Relaxed crystal structures

IrSi64 (R-3m), relaxed in revTPSS:
{"group": "R-3m", "cell": {"a": 15.406, "c": 18.925}, "sites": [["Ir", "3a", 0, 0, 0], ["Si", "6c", 0, 0, 0.1831], ["Si", "6c", 0, 0, 0.3089], ["Si", "18h", 0.0827, 0.9173, 0.3533], ["Si", "18h", 0.0829, 0.9171, 0.4781], ["Si", "18h", 0.0847, 0.9153, 0.8533], ["Si", "18h", 0.0878, 0.9122, 0.9768], ["Si", "18h", 0.1656, 0.8344, 0.6417], ["Si", "18h", 0.1665, 0.8335, 0.1492], ["Si", "36i", 0.0004, 0.2502, 0.6864], ["Si", "36i", 0.0009, 0.2511, 0.8107]]}
